Relaxed point defects in AgPt2Se4 (P2/m)

Each is one defect in a periodic cell, named by the atoms that it adds and removes. Nearby atoms may have rearranged, and its site needn't be the most stable one. Unless it was free, the lattice is the bulk crystal's, which may come from another functional.

One interstitial Pt atom (Ag8Pt17Se32, charge -2), loosely relaxed in r2SCAN:
57
Lattice="-3.2033 7.5014 6.4101 3.2033 7.5014 -6.4101 -13.135 0 0.2299" pbc="T T T"
Se -5.605 7.626 -4.899
Se 0.878 7.608 -4.934
Ag -3.143 7.488 -3.664
Ag -9.814 7.543 -3.581
Pt -5.618 9.763 -3.194
Pt -8.229 11.214 -3.006
Ag -0.209 7.569 -2.597
Ag -6.723 7.43 -2.39
Se -1.312 12.924 -1.46
Se -7.776 2.111 -1.373
Se -1.21 2.076 -1.416
Se -1.2 5.412 -1.427
Se -1.309 9.609 -1.426
Se -4.627 11.047 -1.37
Se -4.327 3.758 -1.308
Se -7.833 5.415 -1.336
Se -4.217 7.401 -1.292
Se -7.842 12.903 -1.256
Se -10.873 7.567 -1.202
Se -7.867 9.551 -1.229
Se -10.995 3.775 -1.148
Se -11.026 11.263 -1.092
Pt -3.262 1.928 0.033
Pt -6.499 3.751 0.015
Pt -3.348 9.381 0.02
Pt -0.079 11.272 -0.016
Pt -9.817 1.958 0.101
Pt -9.903 5.631 0.143
Pt -3.214 5.556 0.066
Pt -3.293 13.109 0.053
Pt -13.12 3.734 0.241
Pt -9.941 9.442 0.209
Pt -6.636 11.215 0.158
Pt -9.887 13.107 0.213
Se -2.258 11.253 1.285
Se -2.118 3.716 1.371
Se -8.607 3.822 1.374
Se -2.296 7.506 1.41
Se -5.306 2.068 1.476
Se -5.293 5.396 1.469
Se -8.949 7.525 1.513
Se -5.354 9.544 1.54
Se -8.786 11.277 1.529
Se -5.326 12.885 1.492
Se -11.858 2.077 1.633
Se -11.972 12.944 1.628
Se -11.896 5.374 1.682
Se -12.024 9.6 1.666
Ag -6.43 7.43 2.726
Ag -12.96 7.445 2.881
Pt -4.919 3.743 3.22
Pt -4.875 11.234 3.256
Pt -11.525 11.272 3.349
Ag -3.388 7.493 3.764
Ag -9.978 7.471 3.897
Se -7.456 7.496 5.113
Se -14.035 7.497 5.248

One interstitial Pt atom (Ag8Pt17Se32, charge +1, atomic moments summing to 0.8 μB), loosely relaxed in r2SCAN:
57
Lattice="-3.2033 7.5014 6.4101 3.2033 7.5014 -6.4101 -13.135 0 0.2299" pbc="T T T"
Se -5.554 7.474 -5.079
Se 0.876 7.549 -4.942
Ag -9.731 7.442 -3.6
Ag -2.935 7.549 -3.437
Pt -1.771 3.785 -3.139
Ag -6.616 7.503 -2.497
Ag -0.128 7.573 -2.531
Se -1.303 2.107 -1.429
Se -1.268 5.449 -1.41
Se -7.823 9.55 -1.36
Se -1.247 9.642 -1.357
Se -7.857 12.841 -1.399
Se -7.776 5.411 -1.312
Se -1.237 13.002 -1.313
Se -7.735 2.081 -1.226
Se -10.962 3.734 -1.168
Se -4.405 3.805 -1.176
Se -10.789 7.456 -1.233
Se -4.237 7.516 -1.241
Se -4.388 11.279 -1.23
Se -11.024 11.225 -1.13
Pt 0.005 3.742 -0.061
Pt -6.563 0.006 0.113
Pt -9.841 1.895 0.107
Pt -3.282 1.967 0.111
Pt -9.837 5.559 0.136
Pt -3.261 5.625 0.114
Pt -9.865 9.389 0.112
Pt -3.29 9.456 0.089
Pt -6.58 11.216 0.053
Pt -9.844 13.047 0.114
Pt -3.285 13.117 0.118
Pt -6.546 3.796 0.172
Pt -13.13 11.272 0.285
Se -2.101 3.788 1.354
Se -8.721 11.209 1.401
Se -2.162 11.279 1.393
Se -11.889 2.011 1.537
Se -8.738 3.734 1.454
Se -8.889 7.497 1.467
Se -2.337 7.559 1.457
Se -5.35 9.602 1.538
Se -5.392 12.932 1.451
Se -5.269 2.172 1.625
Se -11.879 5.371 1.582
Se -5.304 5.463 1.585
Se -11.859 9.564 1.636
Se -11.822 12.906 1.654
Ag -6.512 7.51 2.722
Ag -12.997 7.439 2.756
Pt -11.477 3.668 3.292
Pt -4.852 3.844 3.342
Pt -11.354 11.228 3.364
Ag -10.19 7.465 3.662
Ag -3.394 7.571 3.824
Se -14.002 7.463 5.166
Se -7.572 7.539 5.305

One interstitial Pt atom (Ag8Pt17Se32, charge +3, atomic moments summing to 0.8 μB), loosely relaxed in r2SCAN:
57
Lattice="-3.2033 7.5014 6.4101 3.2033 7.5014 -6.4101 -13.135 0 0.2299" pbc="T T T"
Se 0.847 7.49 -5.029
Se -5.613 7.534 -4.875
Ag -3.137 7.455 -3.694
Ag -9.911 7.242 -3.47
Ag -0.179 7.506 -2.652
Pt -8.824 11.245 -2.717
Ag -6.682 7.717 -2.544
Se -7.486 2.075 -1.534
Se -7.492 5.457 -1.518
Se -1.252 9.588 -1.468
Se -1.24 12.905 -1.478
Se -1.267 2.073 -1.415
Se -4.277 3.743 -1.367
Se -1.262 5.416 -1.412
Se -4.231 7.525 -1.35
Se -4.419 11.255 -1.265
Se -10.469 3.758 -1.246
Se -7.823 9.587 -1.209
Se -7.822 12.93 -1.218
Se -10.76 7.431 -1.069
Se -10.834 11.275 -1.081
Pt -6.409 3.741 -0.067
Pt -0.025 11.241 -0.069
Pt -9.41 1.872 0.016
Pt -3.339 1.873 0.002
Pt -9.431 5.645 0.033
Pt -3.332 5.613 0.017
Pt -3.296 9.422 0.009
Pt -3.267 13.066 0.033
Pt -6.554 11.255 0.132
Pt -0.38 3.739 0.174
Pt -9.828 9.397 0.233
Pt -9.813 13.125 0.253
Pt -10.87 3.737 1.246
Se -2.148 11.231 1.303
Se -5.359 2.046 1.446
Se -2.502 3.743 1.431
Se -2.382 7.523 1.375
Se -8.43 3.784 1.505
Se -5.36 5.423 1.452
Se -8.856 7.503 1.543
Se -5.294 9.583 1.504
Se -8.705 11.251 1.531
Se -5.277 12.906 1.504
Se -11.944 9.576 1.601
Se -11.941 12.913 1.584
Se -12.504 2.082 1.95
Se -12.521 5.382 1.951
Ag -6.389 7.505 2.677
Ag -13.146 7.709 2.928
Pt -4.877 3.74 3.173
Pt -4.856 11.243 3.246
Pt -11.405 11.258 3.281
Ag -3.421 7.521 3.736
Ag -9.871 7.331 3.898
Se -7.41 7.433 5.063
Se -13.956 7.573 5.362

One interstitial Se atom (Ag8Pt16Se33, charge +2), loosely relaxed in r2SCAN:
57
Lattice="-3.2033 7.5014 6.4101 3.2033 7.5014 -6.4101 -13.135 0 0.2299" pbc="T T T"
Se 0.938 7.561 -5.018
Se -5.687 7.509 -4.94
Ag -3.179 7.52 -3.655
Ag -9.711 7.472 -3.538
Ag -0.189 7.555 -2.676
Ag -6.717 7.555 -2.546
Se -1.207 2.09 -1.44
Se -1.196 5.423 -1.448
Se -1.222 9.58 -1.388
Se -1.218 12.945 -1.388
Se -7.8 2.069 -1.342
Se -4.381 3.755 -1.289
Se -7.796 5.449 -1.35
Se -4.224 7.493 -1.296
Se -7.846 9.591 -1.302
Se -7.844 12.916 -1.313
Se -11.006 3.748 -1.177
Se -10.849 7.52 -1.217
Se -11.01 11.251 -1.134
Se -4.43 11.258 -0.9
Pt -3.239 1.922 -0.005
Pt -3.22 5.578 0.007
Pt -9.89 1.859 0.083
Pt -6.533 3.746 0.058
Pt -9.874 5.624 0.101
Pt -9.891 9.42 0.144
Pt -3.26 9.37 0.112
Pt -3.245 13.129 0.132
Pt -13.107 3.742 0.211
Pt -6.658 11.249 0.156
Pt -13.132 11.251 0.241
Pt -9.871 13.07 0.161
Se -8.816 3.737 1.243
Se -2.143 3.746 1.319
Se -5.24 2.038 1.448
Se -5.232 5.437 1.438
Se -2.247 7.465 1.376
Se -2.121 11.245 1.409
Se -8.9 7.514 1.481
Se -8.773 11.234 1.464
Se -11.879 2.057 1.613
Se -11.867 5.405 1.608
Se -5.349 9.535 1.572
Se -11.896 9.567 1.637
Se -11.888 12.911 1.629
Se -5.348 12.938 1.564
Ag -6.391 7.408 2.742
Ag -12.885 7.443 2.873
Se -7.254 3.746 3.182
Pt -4.803 3.748 3.241
Pt -11.43 11.249 3.349
Pt -4.879 11.25 3.257
Pt -11.434 3.738 3.351
Ag -3.387 7.541 3.712
Ag -9.922 7.506 3.87
Se -7.424 7.475 5.119
Se -14.037 7.438 5.186

One interstitial Se atom (Ag8Pt16Se33, charge +4), loosely relaxed in r2SCAN:
57
Lattice="-3.2033 7.5014 6.4101 3.2033 7.5014 -6.4101 -13.135 0 0.2299" pbc="T T T"
Se -5.742 7.475 -5.055
Se 0.884 7.545 -4.969
Ag -9.729 7.451 -3.799
Ag -3.226 7.504 -3.641
Pt -1.717 3.822 -3.152
Se -7.122 7.511 -3.018
Ag -0.212 7.552 -2.605
Se -1.257 2.134 -1.453
Se -1.357 9.57 -1.466
Se -1.291 12.909 -1.478
Se -7.797 2.057 -1.436
Se -7.877 5.302 -1.442
Se -1.292 5.482 -1.417
Se -10.834 7.475 -1.373
Se -7.862 9.687 -1.357
Se -7.804 12.947 -1.404
Se -4.372 3.732 -1.273
Se -11.033 11.24 -1.259
Se -11.018 3.737 -1.245
Se -4.308 7.523 -1.238
Se -4.403 11.33 -1.219
Pt -0.016 3.792 -0.065
Pt -0.049 11.207 -0.112
Pt -9.867 1.892 0.004
Pt -3.252 1.932 0.038
Pt -6.565 3.71 -0.007
Pt -9.892 5.587 0.016
Ag -6.617 7.534 0.017
Pt -9.921 9.412 0.018
Pt -9.889 13.061 0.021
Pt -3.309 5.597 0.051
Pt -3.324 9.457 0.054
Pt -6.57 11.308 0.072
Pt -3.241 13.12 0.083
Se -8.752 3.741 1.302
Se -2.151 3.792 1.308
Se -8.911 7.506 1.331
Se -8.785 11.233 1.331
Se -2.138 11.254 1.314
Se -2.392 7.53 1.406
Se -11.856 2.14 1.507
Se -5.342 2.061 1.473
Se -11.868 5.439 1.527
Se -5.359 5.369 1.459
Se -11.927 9.517 1.488
Se -5.333 9.653 1.532
Se -11.908 12.824 1.482
Se -5.332 12.96 1.506
Ag -13.027 7.437 2.69
Ag -6.181 7.491 2.884
Pt -4.974 3.728 3.22
Pt -11.408 3.783 3.248
Pt -11.47 11.177 3.218
Ag -9.793 7.508 3.85
Ag -3.372 7.53 3.839
Se -14.014 7.472 5.069
Se -7.412 7.508 5.128

One interstitial Se atom (Ag8Pt16Se33, charge -2), relaxed in r2SCAN:
57
Lattice="-3.2033 7.5014 6.4101 3.2033 7.5014 -6.4101 -13.135 0 0.2299" pbc="T T T"
Se -5.65 7.429 -5.051
Se 0.921 7.614 -4.918
Ag -9.72 7.492 -3.634
Ag -3.025 7.48 -3.512
Pt -1.714 11.245 -3.15
Pt -1.689 3.771 -3.139
Se -4.935 9.529 -3.139
Ag -6.784 7.488 -2.658
Ag -0.185 7.589 -2.579
Se -7.768 2.111 -1.374
Se -1.217 2.099 -1.426
Se -7.807 5.444 -1.361
Se -1.225 5.429 -1.377
Se -1.313 9.592 -1.392
Se -7.804 12.896 -1.363
Se -1.28 12.927 -1.419
Se -10.835 7.568 -1.296
Se -7.836 9.565 -1.312
Se -10.953 3.761 -1.184
Se -4.352 3.766 -1.232
Se -4.232 7.399 -1.188
Se -11.073 11.18 -1.226
Se -4.402 11.295 -1.21
Pt -0.028 11.241 -0.027
Pt -9.817 1.903 0.068
Pt -3.243 1.934 0.056
Pt -6.53 3.761 0.06
Pt -9.864 5.629 0.056
Pt -9.886 9.431 0.112
Pt -3.312 9.415 0.098
Pt -6.585 11.247 0.098
Pt -9.866 13.034 0.051
Pt -3.243 13.14 0.149
Pt -13.085 3.729 0.207
Pt -3.237 5.543 0.151
Se -2.054 3.682 1.41
Se -8.701 3.783 1.383
Se -8.75 11.252 1.411
Se -2.156 11.269 1.367
Se -5.288 2.055 1.502
Se -5.314 5.391 1.523
Se -8.882 7.516 1.45
Se -2.334 7.515 1.455
Se -5.332 12.919 1.515
Se -11.814 2.047 1.576
Se -11.826 5.385 1.591
Se -11.912 9.571 1.607
Se -5.353 9.591 1.556
Se -11.879 12.91 1.55
Ag -12.931 7.432 2.773
Ag -6.394 7.455 2.767
Pt -11.405 3.72 3.327
Pt -11.432 11.267 3.308
Ag -9.923 7.521 3.84
Ag -3.384 7.513 3.829
Se -13.991 7.469 5.144
Se -7.436 7.49 5.152

One interstitial Se atom (Ag8Pt16Se33, charge -4), loosely relaxed in r2SCAN:
57
Lattice="-3.2033 7.5014 6.4101 3.2033 7.5014 -6.4101 -13.135 0 0.2299" pbc="T T T"
Se 1.313 7.532 -5.464
Se -5.483 7.611 -5.04
Ag -9.622 7.533 -3.278
Pt -1.672 3.994 -3.167
Ag 0.476 6.743 -3.191
Pt -1.664 11.136 -3.163
Ag -4.303 5.904 -3.073
Se -2.056 7.626 -3.095
Pt -8.255 3.883 -3.036
Ag -6.729 7.602 -2.747
Se -1.134 12.844 -1.552
Se -1.22 2.288 -1.517
Se -1.225 9.473 -1.383
Se -7.817 2.211 -1.337
Se -7.851 5.593 -1.333
Se -1.212 5.609 -1.341
Se -7.832 9.576 -1.29
Se -4.421 11.257 -1.265
Se -7.796 12.965 -1.348
Se -4.45 3.838 -1.169
Se -11.011 3.835 -1.111
Se -10.971 7.474 -1.087
Se -10.934 11.31 -1.068
Se -4.671 7.502 -0.804
Pt -3.193 13.114 -0.08
Pt -3.244 1.942 0.004
Pt -9.841 1.969 0.131
Pt -6.592 3.835 0.112
Pt -3.312 9.458 0.087
Pt -6.532 11.319 0.074
Pt -9.869 5.649 0.209
Pt -3.329 5.633 0.199
Pt -9.87 9.472 0.199
Pt -13.082 11.316 0.23
Pt -9.794 13.179 0.172
Pt -13.14 3.803 0.25
Se -2.127 3.753 1.35
Se -2.089 11.31 1.263
Se -5.326 13.073 1.38
Se -5.371 2.011 1.455
Se -8.721 3.797 1.462
Se -8.897 7.583 1.541
Se -2.334 7.581 1.48
Se -5.316 9.763 1.6
Se -8.569 11.472 1.558
Se -11.847 2.048 1.682
Se -5.383 5.347 1.651
Se -11.907 5.425 1.689
Se -11.874 9.685 1.687
Se -11.81 13.105 1.675
Ag -6.348 7.572 2.655
Ag -12.929 7.553 2.832
Pt -11.434 3.759 3.38
Ag -3.433 7.619 3.848
Ag -9.951 7.602 3.929
Se -7.402 7.539 5.039
Se -14.018 7.539 5.206

One interstitial Se atom (Ag8Pt16Se33, charge +1, atomic moments summing to 0.8 μB), loosely relaxed in r2SCAN:
57
Lattice="-3.2033 7.5014 6.4101 3.2033 7.5014 -6.4101 -13.135 0 0.2299" pbc="T T T"
Se -5.681 7.521 -4.961
Se 0.934 7.588 -4.99
Ag -3.199 7.542 -3.655
Ag -9.699 7.487 -3.562
Pt -1.69 3.748 -3.135
Pt -1.652 11.251 -3.136
Ag -0.199 7.566 -2.661
Ag -6.697 7.554 -2.561
Se -7.79 2.071 -1.363
Se -1.213 2.082 -1.433
Se -7.792 5.447 -1.367
Se -1.201 5.428 -1.438
Se -1.23 9.585 -1.371
Se -1.224 12.943 -1.367
Se -4.387 3.753 -1.284
Se -4.222 7.498 -1.278
Se -7.826 9.596 -1.316
Se -7.825 12.909 -1.327
Se -11.008 3.747 -1.219
Se -10.843 7.545 -1.249
Se -11 11.248 -1.14
Se -4.398 11.264 -0.855
Pt -9.893 1.857 0.025
Pt -3.251 1.924 0.007
Pt -3.232 5.572 0.022
Pt -6.548 3.749 0.055
Pt -9.881 5.621 0.056
Pt -9.872 9.42 0.134
Pt -3.25 9.367 0.145
Pt -9.854 13.064 0.149
Pt -13.107 3.74 0.194
Pt -13.123 11.249 0.243
Pt -6.641 11.248 0.161
Pt -3.23 13.139 0.178
Se -8.849 3.729 1.211
Se -2.135 3.741 1.322
Se -2.261 7.448 1.404
Se -2.099 11.246 1.431
Se -5.26 2.061 1.468
Se -5.254 5.418 1.459
Se -8.887 7.499 1.461
Se -8.76 11.234 1.464
Se -11.863 2.056 1.583
Se -11.859 5.399 1.582
Se -5.359 9.536 1.595
Se -11.878 9.56 1.625
Se -11.871 12.917 1.616
Se -5.357 12.94 1.586
Ag -12.881 7.431 2.845
Ag -6.396 7.404 2.756
Pt -11.412 3.736 3.329
Se -7.354 3.775 3.256
Pt -11.416 11.25 3.332
Ag -3.393 7.519 3.735
Ag -9.903 7.501 3.854
Se -7.42 7.464 5.138
Se -14.038 7.4 5.151

One interstitial Se atom (Ag8Pt16Se33, charge +3, atomic moments summing to 0.8 μB), loosely relaxed in r2SCAN:
57
Lattice="-3.2033 7.5014 6.4101 3.2033 7.5014 -6.4101 -13.135 0 0.2299" pbc="T T T"
Se -5.712 7.494 -5.086
Se 0.889 7.541 -4.982
Ag -9.719 7.454 -3.782
Ag -3.226 7.495 -3.636
Pt -1.722 3.819 -3.165
Pt -1.753 11.212 -3.178
Se -7.074 7.509 -3.072
Ag -0.206 7.548 -2.622
Se -1.265 2.133 -1.464
Se -1.282 12.907 -1.474
Se -7.805 2.068 -1.422
Se -7.862 5.324 -1.406
Se -1.298 5.485 -1.435
Se -10.826 7.472 -1.357
Se -1.334 9.56 -1.447
Se -7.858 9.677 -1.361
Se -7.814 12.944 -1.414
Se -4.389 3.73 -1.27
Se -11.028 3.752 -1.246
Se -4.304 7.515 -1.239
Se -11.036 11.242 -1.245
Se -4.407 11.32 -1.227
Pt -0.022 3.795 -0.081
Pt -0.044 11.214 -0.097
Pt -9.879 1.907 0.005
Pt -3.258 1.924 0.027
Pt -6.569 3.704 0.022
Pt -9.889 5.578 0.031
Ag -6.618 7.514 -0.004
Pt -9.915 9.417 0.029
Pt -3.322 9.448 0.05
Pt -9.886 13.074 0.02
Pt -3.305 5.591 0.051
Pt -6.579 11.31 0.062
Pt -3.249 13.117 0.068
Se -8.757 3.733 1.323
Se -2.148 3.775 1.305
Se -8.905 7.509 1.343
Se -8.777 11.247 1.333
Se -2.145 11.254 1.313
Se -2.385 7.526 1.403
Se -5.33 2.047 1.487
Se -11.889 2.136 1.496
Se -11.883 5.437 1.527
Se -5.345 5.356 1.48
Se -11.92 9.534 1.516
Se -5.339 9.649 1.52
Se -11.9 12.838 1.494
Se -5.33 12.966 1.5
Ag -13.021 7.449 2.69
Ag -6.196 7.483 2.869
Pt -11.431 3.777 3.249
Pt -11.463 11.201 3.24
Ag -9.815 7.519 3.848
Ag -3.386 7.531 3.821
Se -14.025 7.483 5.068
Se -7.424 7.504 5.114

One interstitial Se atom (Ag8Pt16Se33, charge -1, atomic moments summing to 0.7 μB), loosely relaxed in r2SCAN:
57
Lattice="-3.2033 7.5014 6.4101 3.2033 7.5014 -6.4101 -13.135 0 0.2299" pbc="T T T"
Se -5.662 7.424 -5.052
Se 0.919 7.624 -4.918
Ag -9.724 7.482 -3.626
Ag -3.042 7.481 -3.528
Pt -1.69 3.769 -3.141
Se -4.958 9.595 -3.142
Ag -6.798 7.492 -2.661
Ag -0.167 7.582 -2.565
Se -7.773 2.098 -1.379
Se -1.214 2.097 -1.429
Se -7.799 5.438 -1.351
Se -1.222 5.432 -1.393
Se -1.307 9.592 -1.394
Se -7.807 12.895 -1.36
Se -1.269 12.929 -1.418
Se -10.807 7.536 -1.273
Se -7.838 9.572 -1.307
Se -10.959 3.764 -1.174
Se -4.357 3.765 -1.249
Se -4.256 7.441 -1.205
Se -11.065 11.173 -1.214
Se -4.401 11.304 -1.191
Pt -3.242 1.941 0.047
Pt -0.027 11.24 -0.025
Pt -9.83 1.885 0.057
Pt -6.522 3.738 0.062
Pt -9.857 5.617 0.098
Pt -3.238 5.558 0.111
Pt -9.881 9.424 0.121
Pt -3.31 9.422 0.097
Pt -6.584 11.248 0.103
Pt -9.871 13.028 0.054
Pt -13.093 3.736 0.206
Pt -3.229 13.145 0.151
Se -8.685 3.718 1.372
Se -2.079 3.711 1.379
Se -2.327 7.518 1.438
Se -8.75 11.248 1.411
Se -2.151 11.267 1.371
Se -5.274 2.063 1.498
Se -5.306 5.391 1.513
Se -8.878 7.516 1.469
Se -5.324 12.923 1.517
Se -11.829 2.047 1.576
Se -11.844 5.392 1.601
Se -11.907 9.573 1.61
Se -5.351 9.588 1.557
Se -11.878 12.905 1.556
Ag -12.93 7.446 2.784
Ag -6.386 7.453 2.765
Pt -11.417 3.721 3.328
Pt -4.905 3.747 3.256
Pt -11.437 11.264 3.315
Ag -3.388 7.512 3.808
Ag -9.913 7.511 3.856
Se -14.007 7.457 5.141
Se -7.424 7.489 5.15

Ag in place of one Pt atom (Ag9Pt15Se32, charge -1), relaxed in r2SCAN:
56
Lattice="-3.2033 7.5014 6.4101 3.2033 7.5014 -6.4101 -13.135 0 0.2299" pbc="T T T"
Se 0.889 7.523 -5.018
Se -5.709 7.577 -4.867
Ag -3.199 7.483 -3.651
Ag -9.738 7.466 -3.501
Pt -1.699 3.775 -3.148
Ag -8.314 11.154 -3.015
Ag -0.219 7.547 -2.673
Ag -6.768 7.515 -2.503
Se -1.282 2.103 -1.425
Se -1.26 5.456 -1.415
Se -1.268 9.596 -1.419
Se -1.257 12.943 -1.415
Se -7.809 2.091 -1.29
Se -7.807 5.415 -1.317
Se -4.275 7.485 -1.283
Se -11.008 3.76 -1.181
Se -4.435 3.769 -1.203
Se -10.836 7.526 -1.174
Se -4.447 11.262 -1.223
Se -7.827 12.998 -1.175
Se -7.771 9.484 -1.117
Se -10.954 11.259 -1.068
Pt -0.014 3.745 -0.042
Pt -3.309 9.419 0.045
Pt -0.016 11.248 -0.008
Pt -9.889 1.906 0.095
Pt -3.302 1.922 0.054
Pt -6.581 3.759 0.133
Pt -9.867 5.607 0.127
Pt -3.28 5.601 0.079
Pt -3.294 13.102 0.059
Pt -9.86 9.399 0.233
Pt -6.582 11.26 0.157
Pt -9.847 13.119 0.257
Se -2.137 3.76 1.345
Se -2.161 11.254 1.332
Se -8.773 3.751 1.427
Se -2.315 7.536 1.407
Se -11.977 1.923 1.45
Se -5.334 2.081 1.548
Se -11.896 5.422 1.54
Se -5.325 5.426 1.538
Se -5.32 9.58 1.549
Se -8.726 11.255 1.522
Se -5.326 12.937 1.522
Se -8.917 7.475 1.561
Se -11.922 9.573 1.659
Se -11.922 12.901 1.656
Ag -12.92 7.408 2.839
Ag -6.397 7.484 2.766
Pt -4.897 3.764 3.268
Pt -11.465 11.242 3.381
Ag -3.399 7.555 3.771
Ag -10.006 7.481 3.9
Se -7.486 7.499 5.126
Se -14.003 7.445 5.196

Ag in place of one Pt atom (Ag9Pt15Se32, charge -3), relaxed in r2SCAN:
56
Lattice="-3.2033 7.5014 6.4101 3.2033 7.5014 -6.4101 -13.135 0 0.2299" pbc="T T T"
Se 0.902 7.51 -5.018
Se -5.663 7.344 -4.834
Ag -3.238 7.415 -3.703
Ag -9.767 7.508 -3.536
Pt -8.218 3.783 -3.056
Pt -1.684 11.233 -3.147
Ag -0.198 7.526 -2.669
Ag -6.777 7.512 -2.544
Se -1.247 5.437 -1.453
Se -1.237 2.085 -1.404
Se -7.7 2.153 -1.353
Se -1.254 9.573 -1.411
Se -1.25 12.908 -1.415
Se -4.411 3.745 -1.268
Se -7.81 5.437 -1.292
Se -4.252 7.492 -1.307
Se -7.819 9.602 -1.3
Se -7.779 12.938 -1.294
Se -11.12 3.965 -1.247
Se -10.833 7.478 -1.162
Se -4.412 11.256 -1.248
Se -11.001 11.2 -1.146
Pt -3.291 1.913 0.04
Pt -0.032 3.795 0
Pt -3.274 5.59 0.046
Pt -3.294 9.415 0.044
Pt -0.002 11.233 -0.003
Ag -9.886 1.903 0.139
Pt -6.53 3.788 0.108
Pt -6.558 11.244 0.114
Pt -3.267 13.067 0.078
Pt -9.836 5.576 0.183
Pt -9.853 9.396 0.163
Pt -9.854 13.01 0.166
Se -2.177 3.754 1.343
Se -2.324 7.525 1.399
Se -2.136 11.231 1.38
Se -5.331 2.066 1.515
Se -5.297 5.417 1.538
Se -8.849 7.511 1.513
Se -5.322 9.549 1.529
Se -8.706 11.214 1.479
Se -5.305 12.891 1.526
Se -8.579 3.91 1.568
Se -11.875 5.416 1.633
Se -11.923 12.916 1.619
Se -12.024 2.135 1.711
Se -11.876 9.583 1.653
Ag -6.358 7.45 2.788
Ag -12.944 7.467 2.836
Pt -4.878 11.231 3.253
Pt -11.47 3.778 3.395
Ag -3.356 7.484 3.793
Ag -9.931 7.582 3.867
Se -14.059 7.308 5.126
Se -7.456 7.461 5.141

Ag in place of one Pt atom (Ag9Pt15Se32, charge -2, atomic moments summing to 0.7 μB), loosely relaxed in r2SCAN:
56
Lattice="-3.2033 7.5014 6.4101 3.2033 7.5014 -6.4101 -13.135 0 0.2299" pbc="T T T"
Se 0.891 7.509 -5.021
Se -5.678 7.392 -4.861
Ag -3.228 7.437 -3.699
Ag -9.789 7.479 -3.539
Pt -8.209 3.784 -3.059
Pt -1.68 11.24 -3.149
Ag -0.194 7.529 -2.665
Ag -6.785 7.539 -2.548
Se -1.247 5.439 -1.452
Se -1.24 2.09 -1.409
Se -7.68 2.153 -1.358
Se -1.253 9.577 -1.415
Se -1.254 12.912 -1.414
Se -4.408 3.754 -1.261
Se -7.802 5.44 -1.295
Se -4.263 7.496 -1.307
Se -7.826 9.607 -1.298
Se -4.417 11.253 -1.252
Se -7.778 12.95 -1.295
Se -11.045 3.834 -1.153
Se -10.839 7.454 -1.162
Se -10.997 11.21 -1.139
Pt -3.288 1.919 0.039
Pt -0.025 3.786 0
Pt -3.274 5.594 0.045
Pt -3.295 9.412 0.038
Pt -0.004 11.235 -0.004
Pt -6.531 3.788 0.112
Pt -6.564 11.248 0.111
Pt -3.276 13.071 0.067
Ag -9.89 1.867 0.173
Pt -9.828 5.563 0.191
Pt -9.857 9.389 0.158
Pt -9.854 13.022 0.16
Se -2.17 3.762 1.334
Se -2.314 7.523 1.395
Se -2.152 11.23 1.358
Se -5.324 2.072 1.515
Se -5.293 5.423 1.534
Se -8.849 7.501 1.499
Se -5.323 9.556 1.522
Se -8.715 11.218 1.468
Se -5.313 12.896 1.519
Se -8.573 3.891 1.575
Se -11.877 5.417 1.635
Se -11.918 12.916 1.616
Se -12.061 2.129 1.747
Se -11.873 9.585 1.65
Ag -12.931 7.475 2.841
Ag -6.357 7.457 2.78
Pt -4.882 11.238 3.25
Pt -11.479 3.786 3.403
Ag -3.376 7.493 3.779
Ag -9.914 7.583 3.859
Se -14.069 7.317 5.124
Se -7.449 7.47 5.132

Ag in place of one Se atom (Ag9Pt16Se31, charge +3), loosely relaxed in r2SCAN:
56
Lattice="-3.2033 7.5014 6.4101 3.2033 7.5014 -6.4101 -13.135 0 0.2299" pbc="T T T"
Se 1.01 7.584 -5.028
Se -5.667 7.466 -4.936
Ag -3.171 7.496 -3.675
Ag -9.644 7.272 -3.361
Pt -1.658 3.842 -3.142
Pt -8.319 11.2 -3.059
Pt -1.68 11.249 -3.146
Pt -8.253 3.752 -3.022
Ag -6.769 7.545 -2.573
Ag -0.089 7.57 -2.616
Se -1.288 2.137 -1.414
Se -1.301 5.495 -1.404
Se -1.237 9.602 -1.407
Se -7.791 12.852 -1.397
Se -1.198 12.922 -1.428
Se -7.795 2.117 -1.328
Se -7.848 5.432 -1.27
Se -4.255 7.534 -1.308
Se -7.811 9.575 -1.323
Se -4.454 3.767 -1.205
Se -10.956 11.202 -1.157
Se -4.353 11.323 -1.235
Se -10.824 7.463 -1.106
Se -11.011 3.704 -1.018
Pt -0.033 3.793 0.034
Pt -3.279 9.455 0.041
Pt -9.803 1.828 0.118
Pt -3.304 1.942 0.059
Pt -6.595 3.737 0.132
Pt -3.345 5.615 0.078
Pt -6.519 11.271 0.068
Pt -9.795 13.035 0.11
Pt -3.199 13.112 0.065
Pt -9.862 5.549 0.241
Pt -9.821 9.391 0.168
Pt -13.096 11.242 0.215
Ag -12.528 1.057 0.604
Se -2.178 3.792 1.326
Se -2.101 11.257 1.342
Se -2.4 7.542 1.418
Se -8.671 11.231 1.422
Se -5.322 2.076 1.534
Se -8.784 3.661 1.489
Se -5.37 5.405 1.538
Se -5.293 9.649 1.534
Se -5.278 12.952 1.487
Se -8.886 7.503 1.55
Se -11.849 9.572 1.639
Se -11.798 12.89 1.604
Se -11.919 5.367 1.664
Ag -13.081 7.479 2.677
Ag -6.421 7.524 2.704
Ag -3.491 7.549 3.75
Ag -9.907 7.516 3.945
Se -7.424 7.497 5.129
Se -14.011 7.438 5.212
